Relaxed structures from a DFT study of the As vacancy at the As core of the 30° Shockley partial in GaAs (F-43m)

They can include metastable forms and reference structures, such as a clean host or a free molecule. Learned potentials proposed many of the starting structures, and made any amorphous part.

The defect in the dipole's cell (As287Ga288, charge -2, net moment 1 μB), relaxed in r2SCAN:
575
Lattice="21.4436 -19.6645 0.9696 20.3312 19.6645 -0.8532 0 0 16.0337" pbc="T T T"
As 12.494 9.384 -0.364
Ga 28.734 10.269 -0.271
As 17.18 6.114 -0.191
As 24.154 6.133 -0.151
Ga 19.501 6.934 -0.152
Ga 26.459 6.959 -0.2
As 19.491 9.39 -0.162
As 26.439 9.414 -0.2
Ga 14.825 10.199 -0.234
Ga 21.811 10.214 -0.151
As 14.858 12.664 -0.204
Ga 24.212 3.679 -0.101
As 21.827 12.669 -0.111
Ga 17.19 13.479 -0.127
Ga 24.145 13.496 -0.132
As 17.256 15.937 -0.038
As 24.187 15.95 -0.049
Ga 19.588 16.771 -0.007
Ga 15.117 0.363 0.066
Ga 12.988 -2.914 0.222
Ga 26.861 -2.856 0.232
As 31.646 -3.586 0.393
Ga 10.728 -6.175 0.512
Ga 31.628 -6.07 0.492
As 10.725 -3.754 0.518
As 8.413 -6.958 0.616
Ga 6.176 -2.903 0.768
Ga 34.003 -2.808 0.864
As 6.31 -0.427 0.89
Ga 4.013 0.427 1.009
As 41.209 -0.428 1.118
Ga 38.926 0.411 1.172
As 4.225 2.884 1.213
As 34.163 -0.364 1.285
Ga 6.584 3.676 1.26
As 6.642 6.138 1.375
Ga 34.487 3.753 1.51
As 34.526 6.195 1.541
Ga 8.994 6.91 1.536
As 11.263 2.5 1.634
Ga 11.331 10.242 1.61
As 32.187 3.001 1.677
As 13.629 6.008 1.707
Ga 29.908 7.015 1.677
As 29.896 9.454 1.702
Ga 11.1 -0.173 1.825
Ga 13.605 3.491 1.775
Ga 27.675 3.689 1.85
As 27.622 6.146 1.793
Ga 15.963 6.877 1.796
As 15.98 9.354 1.78
As 22.985 9.414 1.847
Ga 18.309 10.187 1.838
Ga 25.3 10.255 1.813
As 18.423 2.85 1.895
As 25.378 2.861 1.907
Ga 20.733 3.672 1.911
As 20.682 6.129 1.857
Ga 22.996 6.955 1.853
As 18.339 12.651 1.878
As 25.329 12.719 1.85
Ga 20.663 13.479 1.9
As 23.216 -0.418 2.041
As 30.043 -0.405 1.953
Ga 18.563 0.399 2.046
Ga 25.514 0.407 2.004
As 20.718 15.937 1.987
Ga 23.041 16.77 1.973
As 16.279 -0.431 2.084
As 18.727 -16.789 2.215
Ga 21.041 -15.958 2.184
As 21.046 -3.686 2.181
Ga 16.395 -2.882 2.197
Ga 23.354 -2.87 2.185
As 21.107 -13.503 2.255
Ga 16.5 -12.667 2.315
Ga 23.428 -12.684 2.265
As 16.506 -10.22 2.334
As 23.452 -10.227 2.289
Ga 18.814 -9.404 2.289
Ga 25.778 -9.415 2.333
As 18.794 -6.954 2.268
As 25.771 -6.957 2.303
Ga 14.168 -6.136 2.338
Ga 21.103 -6.138 2.252
As 14.106 -3.697 2.277
As 28.054 -3.679 2.28
Ga 30.374 -2.819 2.318
Ga 28.097 -6.137 2.374
Ga 32.169 0.66 2.378
As 30.452 -10.271 2.476
Ga 11.882 -9.418 2.462
As 11.876 -6.983 2.488
As 32.796 -6.941 2.532
Ga 9.764 -2.483 2.47
Ga 7.317 -6.069 2.637
As 7.442 -3.589 2.701
Ga 35.138 -6.156 2.757
As 35.193 -3.696 2.846
Ga 37.551 -2.894 2.944
As 2.841 -0.425 2.982
Ga 0.556 0.418 3.036
Ga 7.169 0.49 2.978
As 37.786 -0.439 3.159
Ga 35.505 0.367 3.254
As 7.777 2.833 3.288
As 35.614 2.857 3.465
Ga 10.21 3.522 3.568
As 10.156 6.025 3.567
Ga 33.378 7.007 3.565
As 12.492 9.379 3.638
Ga 31.081 3.858 3.692
As 31.049 6.273 3.684
Ga 12.483 6.893 3.678
Ga 28.74 10.255 3.724
As 14.894 2.806 3.816
As 28.838 2.869 3.841
As 17.173 6.103 3.814
Ga 26.463 6.964 3.802
As 19.488 9.385 3.842
As 26.439 9.415 3.805
Ga 14.822 10.201 3.769
As 14.849 12.67 3.803
As 21.909 2.855 3.925
Ga 17.214 3.645 3.871
Ga 24.211 3.676 3.904
As 24.158 6.132 3.854
Ga 19.496 6.927 3.85
Ga 21.808 10.21 3.852
As 21.826 12.666 3.891
Ga 17.182 13.48 3.884
Ga 24.144 13.493 3.865
As 24.193 15.946 3.943
As 12.683 -0.473 3.973
As 19.755 -0.419 4.049
Ga 14.99 0.352 4.024
Ga 22.047 0.402 4.034
Ga 28.911 0.386 3.976
As 17.241 15.939 3.98
Ga 19.572 16.772 4.006
As 26.627 -0.419 4.051
As 22.184 -16.784 4.181
Ga 17.577 -15.964 4.237
Ga 24.515 -15.955 4.195
As 17.576 -3.692 4.203
As 24.534 -3.691 4.214
Ga 19.872 -2.871 4.173
Ga 26.85 -2.864 4.248
As 17.64 -13.506 4.302
As 24.585 -13.499 4.272
Ga 19.951 -12.684 4.268
Ga 26.922 -12.693 4.336
As 19.969 -10.228 4.291
Ga 15.351 -9.403 4.348
Ga 22.285 -9.411 4.29
As 15.332 -6.961 4.331
As 22.27 -6.957 4.266
Ga 17.632 -6.14 4.274
Ga 24.589 -6.144 4.291
Ga 12.956 -2.872 4.31
As 13.048 -10.224 4.441
As 26.954 -10.228 4.351
As 29.302 -6.94 4.404
As 31.661 -3.585 4.398
Ga 29.291 -9.418 4.453
Ga 10.696 -6.119 4.474
Ga 31.633 -6.072 4.497
As 10.662 -3.67 4.467
As 8.404 -6.965 4.619
Ga 6.189 -2.915 4.72
Ga 34.042 -2.847 4.857
Ga 32.252 0.655 4.862
As 6.275 -0.452 4.989
Ga 3.986 0.424 4.999
As 41.164 -0.426 5.14
Ga 38.874 0.41 5.21
As 4.226 2.877 5.226
As 34.372 -0.431 5.282
Ga 6.588 3.663 5.307
As 6.643 6.129 5.374
Ga 34.507 3.759 5.488
As 34.533 6.198 5.546
Ga 8.996 6.896 5.543
As 32.224 2.981 5.641
Ga 11.33 10.238 5.615
As 11.393 2.765 5.675
As 13.676 6.101 5.718
Ga 29.901 7.025 5.714
As 29.892 9.461 5.72
Ga 13.712 3.631 5.788
Ga 27.666 3.693 5.827
As 27.616 6.15 5.8
Ga 16.002 6.925 5.803
As 15.999 9.387 5.785
Ga 18.325 10.203 5.844
Ga 25.273 10.212 5.822
As 30.239 -0.348 5.947
As 18.418 2.847 5.897
As 25.371 2.861 5.915
Ga 20.729 3.664 5.916
As 20.673 6.119 5.862
Ga 22.986 6.937 5.857
As 22.962 9.39 5.853
As 18.349 12.66 5.881
As 25.271 12.659 5.861
Ga 20.672 13.485 5.904
As 16.265 -0.43 6.026
Ga 11.615 0.314 6.027
Ga 18.556 0.395 6.021
Ga 25.48 0.406 6.041
As 20.728 15.941 5.986
Ga 23.05 16.776 5.973
As 23.192 -0.421 6.064
As 18.715 -16.79 6.227
Ga 21.032 -15.958 6.197
As 21.042 -3.687 6.193
Ga 16.41 -2.875 6.2
Ga 23.35 -2.872 6.196
As 21.103 -13.502 6.265
Ga 16.504 -12.664 6.32
Ga 23.425 -12.68 6.277
As 16.506 -10.217 6.344
As 23.454 -10.223 6.297
Ga 18.814 -9.404 6.3
Ga 25.781 -9.409 6.343
As 18.793 -6.955 6.281
As 25.78 -6.949 6.311
Ga 14.167 -6.157 6.341
Ga 21.102 -6.139 6.263
As 14.133 -3.718 6.281
As 28.078 -3.659 6.284
Ga 30.403 -2.783 6.316
Ga 11.879 -9.416 6.449
As 11.867 -6.981 6.446
Ga 28.109 -6.123 6.379
As 30.454 -10.281 6.478
As 32.793 -6.944 6.541
Ga 7.244 -6.181 6.65
Ga 9.558 -2.97 6.553
As 7.252 -3.748 6.727
Ga 35.133 -6.156 6.774
As 35.178 -3.694 6.88
Ga 37.53 -2.882 6.964
As 9.587 -0.6 7.006
As 2.837 -0.422 6.983
Ga 0.561 0.418 7.028
Ga 7.423 0.419 7.012
As 37.705 -0.42 7.208
Ga 35.411 0.446 7.339
As 7.768 2.849 7.316
As 35.595 2.906 7.485
Ga 10.17 3.572 7.609
As 10.161 6.063 7.59
Ga 33.371 7.003 7.571
As 12.497 9.399 7.649
Ga 31.081 3.739 7.678
As 31.067 6.191 7.682
Ga 12.49 6.92 7.694
Ga 28.728 10.248 7.739
As 14.934 2.834 7.83
As 28.809 2.891 7.84
As 17.19 6.123 7.824
Ga 26.455 6.948 7.814
As 26.431 9.398 7.815
Ga 14.831 10.208 7.779
As 14.86 12.671 7.81
Ga 28.996 0.446 7.912
As 21.905 2.851 7.935
Ga 17.241 3.666 7.884
Ga 24.209 3.674 7.914
As 24.149 6.126 7.864
Ga 19.508 6.937 7.861
As 19.491 9.392 7.853
Ga 21.808 10.211 7.863
As 21.817 12.666 7.903
Ga 17.193 13.483 7.888
Ga 24.131 13.49 7.88
As 26.696 -0.407 8.03
Ga 15.152 0.38 8.038
Ga 22.017 0.398 8.047
As 17.256 15.94 7.977
As 24.168 15.943 7.96
Ga 19.588 16.773 8.009
As 12.892 -0.449 8.053
As 19.721 -0.419 8.056
As 22.185 -16.784 8.186
Ga 24.516 -15.955 8.208
As 17.571 -3.69 8.215
As 24.544 -3.683 8.219
Ga 19.867 -2.869 8.184
Ga 26.862 -2.856 8.248
Ga 17.576 -15.959 8.251
As 17.638 -13.502 8.312
As 24.587 -13.499 8.278
Ga 19.95 -12.683 8.278
Ga 26.926 -12.7 8.344
As 19.972 -10.227 8.3
Ga 22.287 -9.408 8.298
As 15.322 -6.966 8.343
As 22.276 -6.954 8.274
Ga 17.624 -6.14 8.282
Ga 24.595 -6.138 8.297
Ga 12.964 -2.899 8.274
As 13.031 -10.216 8.448
As 26.955 -10.233 8.357
Ga 15.342 -9.411 8.359
As 29.3 -6.942 8.411
As 31.647 -3.586 8.409
Ga 29.292 -9.42 8.457
Ga 10.736 -6.243 8.495
Ga 31.629 -6.071 8.506
As 10.724 -3.84 8.496
As 8.403 -6.987 8.628
Ga 6.141 -2.872 8.762
Ga 34.005 -2.808 8.881
As 6.214 -0.409 8.968
Ga 3.962 0.427 9.015
As 41.202 -0.427 9.142
Ga 38.921 0.41 9.191
As 4.227 2.882 9.235
As 34.167 -0.364 9.304
Ga 6.594 3.675 9.313
As 6.642 6.14 9.392
Ga 34.486 3.756 9.529
As 34.523 6.199 9.561
Ga 8.991 6.923 9.559
Ga 11.334 10.25 9.627
As 11.415 2.791 9.682
As 32.186 3.003 9.695
As 13.686 6.118 9.727
Ga 29.906 7.012 9.694
As 29.893 9.448 9.719
Ga 13.728 3.653 9.794
As 27.619 6.143 9.811
Ga 16.011 6.936 9.813
As 16.003 9.397 9.798
Ga 25.275 10.213 9.829
As 9.506 -0.604 9.932
As 18.427 2.852 9.913
As 25.375 2.86 9.924
Ga 20.735 3.669 9.928
Ga 27.672 3.687 9.867
As 20.677 6.123 9.874
Ga 22.988 6.94 9.87
As 22.965 9.392 9.864
Ga 18.328 10.21 9.855
As 18.347 12.668 9.895
As 25.274 12.661 9.866
Ga 20.669 13.489 9.918
As 30.044 -0.405 9.97
Ga 11.703 0.352 10.029
Ga 25.51 0.406 10.021
As 20.722 15.944 10.005
Ga 23.041 16.781 9.99
As 16.283 -0.422 10.085
As 23.21 -0.418 10.057
Ga 18.57 0.4 10.057
As 18.723 -16.79 10.232
Ga 21.036 -15.958 10.203
As 21.049 -3.686 10.198
Ga 16.404 -2.873 10.213
Ga 23.356 -2.869 10.202
As 21.106 -13.502 10.272
Ga 16.499 -12.67 10.332
Ga 23.427 -12.682 10.284
As 23.453 -10.225 10.306
Ga 18.814 -9.406 10.307
Ga 25.779 -9.413 10.348
As 18.795 -6.956 10.285
As 25.772 -6.956 10.318
Ga 21.104 -6.138 10.269
As 14.116 -3.706 10.286
As 28.056 -3.679 10.296
Ga 30.376 -2.82 10.334
As 16.506 -10.224 10.351
Ga 14.16 -6.152 10.353
Ga 28.1 -6.138 10.389
Ga 32.171 0.661 10.395
As 30.454 -10.261 10.491
Ga 11.88 -9.423 10.483
As 11.866 -6.989 10.509
As 32.799 -6.936 10.549
Ga 9.567 -2.95 10.479
Ga 7.247 -6.179 10.652
As 7.266 -3.746 10.718
Ga 35.142 -6.152 10.774
As 35.197 -3.693 10.864
Ga 37.555 -2.892 10.964
As 2.834 -0.418 11.01
Ga 7.544 0.387 10.954
Ga 0.555 0.419 11.063
As 37.791 -0.438 11.183
Ga 35.508 0.367 11.274
As 7.791 2.837 11.313
As 35.613 2.857 11.482
Ga 10.175 3.586 11.616
As 10.165 6.074 11.594
Ga 33.374 7.012 11.587
Ga 31.08 3.859 11.71
As 31.047 6.274 11.703
Ga 12.493 6.925 11.706
As 12.499 9.404 11.659
Ga 28.741 10.245 11.747
As 14.926 2.844 11.841
As 17.189 6.123 11.834
Ga 26.461 6.959 11.822
As 26.436 9.409 11.823
Ga 14.831 10.217 11.79
As 14.855 12.682 11.824
As 21.907 2.854 11.946
As 28.837 2.869 11.859
Ga 17.241 3.665 11.897
Ga 24.209 3.674 11.924
As 24.156 6.129 11.873
Ga 19.507 6.937 11.872
As 19.493 9.393 11.862
Ga 21.811 10.214 11.873
As 21.826 12.669 11.911
Ga 17.189 13.488 11.904
Ga 24.142 13.494 11.889
Ga 28.91 0.387 11.993
As 17.248 15.945 12.001
As 24.19 15.949 11.964
Ga 19.582 16.776 12.028
As 12.805 -0.447 12.089
As 19.748 -0.418 12.071
As 26.626 -0.419 12.068
Ga 15.089 0.393 12.067
Ga 22.043 0.402 12.053
As 22.182 -16.783 12.196
Ga 24.514 -15.954 12.209
As 17.582 -3.692 12.216
As 24.535 -3.691 12.231
Ga 19.876 -2.869 12.189
Ga 17.576 -15.965 12.255
As 17.64 -13.507 12.32
As 24.587 -13.496 12.288
Ga 19.952 -12.685 12.286
As 19.97 -10.229 12.308
Ga 22.286 -9.411 12.307
As 15.332 -6.968 12.343
As 22.271 -6.956 12.283
Ga 17.632 -6.141 12.288
Ga 24.591 -6.144 12.308
Ga 12.947 -2.893 12.283
Ga 26.851 -2.865 12.265
Ga 26.922 -12.684 12.35
As 26.954 -10.221 12.366
Ga 15.351 -9.41 12.364
As 29.304 -6.936 12.421
As 31.663 -3.584 12.415
As 13.043 -10.216 12.468
Ga 29.293 -9.413 12.471
Ga 10.698 -6.132 12.516
Ga 31.635 -6.07 12.515
As 10.657 -3.685 12.526
As 8.401 -6.978 12.636
Ga 6.178 -2.89 12.768
Ga 34.043 -2.846 12.875
As 6.336 -0.43 12.932
Ga 32.252 0.656 12.88
Ga 4.057 0.422 12.995
As 41.178 -0.424 13.173
Ga 38.884 0.41 13.237
As 4.239 2.881 13.229
As 34.372 -0.431 13.3
Ga 6.592 3.688 13.288
As 6.643 6.148 13.388
Ga 34.507 3.758 13.505
As 34.534 6.198 13.563
Ga 8.994 6.914 13.569
Ga 11.332 10.244 13.639
As 11.388 2.791 13.69
As 32.224 2.981 13.658
As 13.679 6.109 13.739
Ga 29.902 7.027 13.736
As 29.892 9.464 13.746
Ga 13.707 3.64 13.807
Ga 27.666 3.695 13.846
As 27.617 6.152 13.821
Ga 16.003 6.931 13.822
As 16.002 9.392 13.805
Ga 25.28 10.222 13.84
As 18.419 2.85 13.926
As 25.372 2.861 13.934
Ga 20.73 3.668 13.94
As 20.676 6.123 13.884
Ga 22.989 6.943 13.877
As 22.968 9.397 13.873
Ga 18.328 10.207 13.864
As 18.354 12.665 13.902
As 25.285 12.672 13.879
Ga 20.678 13.49 13.926
As 30.239 -0.348 13.963
As 20.739 15.946 14.01
Ga 23.066 16.782 13.994
As 16.273 -0.429 14.083
As 23.191 -0.421 14.082
Ga 11.606 0.347 14.067
Ga 18.563 0.397 14.057
Ga 25.479 0.406 14.058
As 18.717 -16.789 14.245
Ga 21.034 -15.96 14.212
As 21.042 -3.687 14.211
Ga 16.413 -2.878 14.209
Ga 23.35 -2.872 14.213
As 21.105 -13.503 14.283
Ga 16.505 -12.664 14.337
Ga 23.427 -12.68 14.293
As 23.455 -10.223 14.315
Ga 18.815 -9.404 14.316
As 18.794 -6.955 14.296
As 25.78 -6.948 14.328
Ga 21.102 -6.138 14.279
As 14.138 -3.727 14.263
As 28.078 -3.659 14.301
Ga 30.403 -2.782 14.333
As 16.507 -10.217 14.361
Ga 25.782 -9.408 14.36
Ga 14.17 -6.163 14.35
Ga 28.109 -6.122 14.397
As 30.455 -10.268 14.502
Ga 11.875 -9.401 14.482
As 11.861 -6.96 14.495
As 32.795 -6.939 14.562
Ga 9.575 -2.864 14.611
Ga 7.26 -6.161 14.665
As 7.282 -3.724 14.747
Ga 35.135 -6.153 14.795
As 35.18 -3.692 14.899
Ga 7.51 0.426 14.937
Ga 37.532 -2.881 14.982
As 2.896 -0.416 14.994
Ga 0.602 0.415 15.055
As 9.671 -0.519 15.198
As 37.705 -0.42 15.227
As 7.751 2.861 15.299
Ga 35.411 0.446 15.356
As 35.597 2.905 15.501
Ga 10.143 3.54 15.648
As 10.154 6.042 15.606
Ga 33.373 7.002 15.588
Ga 31.081 3.739 15.695
As 31.069 6.191 15.7
Ga 12.477 6.9 15.72
As 14.908 2.811 15.849
Ga 28.996 0.446 15.928
As 28.81 2.891 15.857
Ga 17.219 3.657 15.91
As 26.697 -0.407 16.046
As 21.909 2.854 15.955
As 12.853 -0.479 16.087
As 19.727 -0.419 16.083
Ga 22.022 0.4 16.069
As 22.192 -16.785 16.201
Ga 24.521 -15.958 16.206
As 17.567 -3.69 16.23
As 24.543 -3.683 16.237
Ga 19.864 -2.87 16.201
Ga 17.578 -15.958 16.269
As 17.639 -13.502 16.329
As 24.59 -13.501 16.294
Ga 19.951 -12.682 16.294
As 19.972 -10.227 16.317
Ga 22.288 -9.408 16.315
As 22.276 -6.954 16.291
Ga 17.624 -6.14 16.297
Ga 24.595 -6.139 16.315
Ga 26.927 -12.697 16.357
As 26.955 -10.231 16.377
Ga 15.344 -9.407 16.376
As 15.322 -6.962 16.36
As 29.299 -6.939 16.431
As 13.035 -10.218 16.467
Ga 29.29 -9.416 16.479
